Relaxed surfaces of HgTe2Na2 (I-42d)

Miller indices refer to the conventional cell with roughly a = 6.8 Å, c = 12.7 Å. A slab's termination, or an adsorbate's site, needn't be the most stable one. Unless it was free, the lattice is the bulk crystal's, which may come from another functional.

A (110) slab (6 Hg, 12 Na and 12 Te atoms), relaxed in r2SCAN+rVV10 with the first 10 atoms held:
30
Lattice="7.9906 0 0 -1.9791 7.7416 0 0 0 27.7645" pbc="T T F"
Na 1.972 5.112 12.311
Te -0.779 6.714 12.582
Te 4.298 2.963 12.732
Hg -0.99 3.871 12.657
Na 6.532 0.694 13.003
Na 2.537 0.694 14.761
Te 0.303 2.963 15.032
Hg 3.006 3.871 15.107
Te 3.216 6.714 15.183
Na 5.967 5.112 15.454
Te 4.057 3.278 7.239
Hg 2.549 1.163 7.513
Te -1.06 6.823 7.656
Na 6.273 1.23 7.937
Na 1.589 4.977 8.324
Na 5.152 4.419 9.939
Te 3.181 6.963 10.141
Te 0.145 2.824 10.241
Hg 5.939 7.607 10.224
Na 2.848 1.114 10.793
Na 6.843 1.114 16.971
Te 4.14 2.824 17.524
Hg 1.944 7.607 17.541
Te -0.815 6.963 17.623
Na 1.157 4.419 17.826
Na 5.584 4.977 19.44
Na 2.277 1.23 19.828
Te 2.935 6.823 20.108
Hg 6.545 1.163 20.252
Te 0.062 3.278 20.526

A (111) slab (10 Hg, 20 Na and 20 Te atoms), relaxed in r2SCAN+rVV10 with the first 19 atoms held:
50
Lattice="9.8015 0 0 -4.9008 13.5405 0 0 0 26.7378" pbc="T T F"
Na -0.346 11.308 11.333
Te 7.276 4.44 11.585
Te 2.526 4.385 11.726
Na 5.247 11.057 11.979
Hg 4.901 5.883 12.227
Na -2.104 7.48 12.475
Te 0.075 0.611 12.728
Te 4.825 0.557 12.868
Na 2.104 7.229 13.121
Hg 2.45 2.055 13.369
Na -0.346 3.651 13.617
Te 2.375 10.323 13.87
Te -2.375 10.269 14.01
Na 5.247 3.4 14.263
Hg 0 11.767 14.511
Na 2.797 13.363 14.759
Te 4.976 6.495 15.012
Te -0.075 6.44 15.152
Na -2.797 13.112 15.405
Te 4.595 2.507 7.626
Na -0.1 13.021 7.734
Hg 7.189 2.478 8.008
Te 0.026 2.401 8.163
Na -2.389 9.061 8.938
Hg 4.877 13.327 9.211
Te -2.526 12.008 9.301
Na 4.867 4.938 9.394
Te 2.368 12.166 9.458
Na 0.035 5.072 9.941
Na 2.828 1.478 10.181
Hg 2.486 9.51 10.324
Te 0.109 8.134 10.399
Te 4.92 8.129 10.484
Na 7.33 1.381 11.137
Hg -2.381 7.989 15.628
Na 4.75 9.803 15.633
Na 0.648 9.145 16.16
Te 2.47 2.7 16.32
Te 7.21 2.358 16.479
Hg -0.018 1.685 16.802
Na 2.406 5.89 16.784
Na 7.527 5.228 16.902
Te -0.06 12.017 17.427
Te 5.008 12.401 17.735
Na 4.782 1.417 17.889
Hg 2.557 11.243 17.867
Te -2.342 7.839 18.591
Hg 4.852 8.11 18.696
Te 2.274 8.547 18.854
Na -2.425 10.828 18.857

A (211) slab (8 Hg, 16 Na and 16 Te atoms), relaxed in r2SCAN+rVV10 with the first 18 atoms held:
40
Lattice="7.9906 0 0 -1.0266 12.6042 0 0 0 26.0616" pbc="T T F"
Na 7.522 2.792 10.753
Te 2.19 4.542 11.034
Na 5.93 10.373 11.293
Na 4.941 6.124 11.407
Hg 2.969 11.651 11.456
Te 0.266 12.517 11.74
Hg 1.979 7.132 12.209
Na 3.526 2.109 12.372
Te 7.267 7.94 12.631
Te 6.185 3.531 13.43
Na 1.51 9.924 13.763
Te 4.169 11.674 14.044
Na 0.945 4.901 14.303
Na -0.044 0.652 14.417
Hg 5.974 6.18 14.466
Te 3.272 7.046 14.75
Hg 4.985 1.661 15.219
Na 5.505 9.241 15.382
Te 1.167 1.667 7.057
Hg 7.62 3.686 7.681
Na 4.811 8.287 7.823
Te -0.713 9.87 8.039
Na 3.503 3.318 8.517
Te 5.859 5.446 8.494
Hg 6.504 12.414 8.616
Na 1.6 11.709 8.758
Te 5.199 0.892 9.636
Na 0.288 7.287 9.553
Te 3.213 8.965 10.422
Te 2.21 2.434 15.675
Na 4.332 4.45 16.45
Te 0 10.459 16.571
Na 2.301 12.301 16.916
Te 7.269 5.829 17.144
Na 1.707 8.051 17.325
Hg 5.843 11.646 17.711
Na 0.285 2.91 17.885
Te 5.666 1.451 18.037
Hg 5.752 7.735 18.181
Te 4.052 9.6 18.863
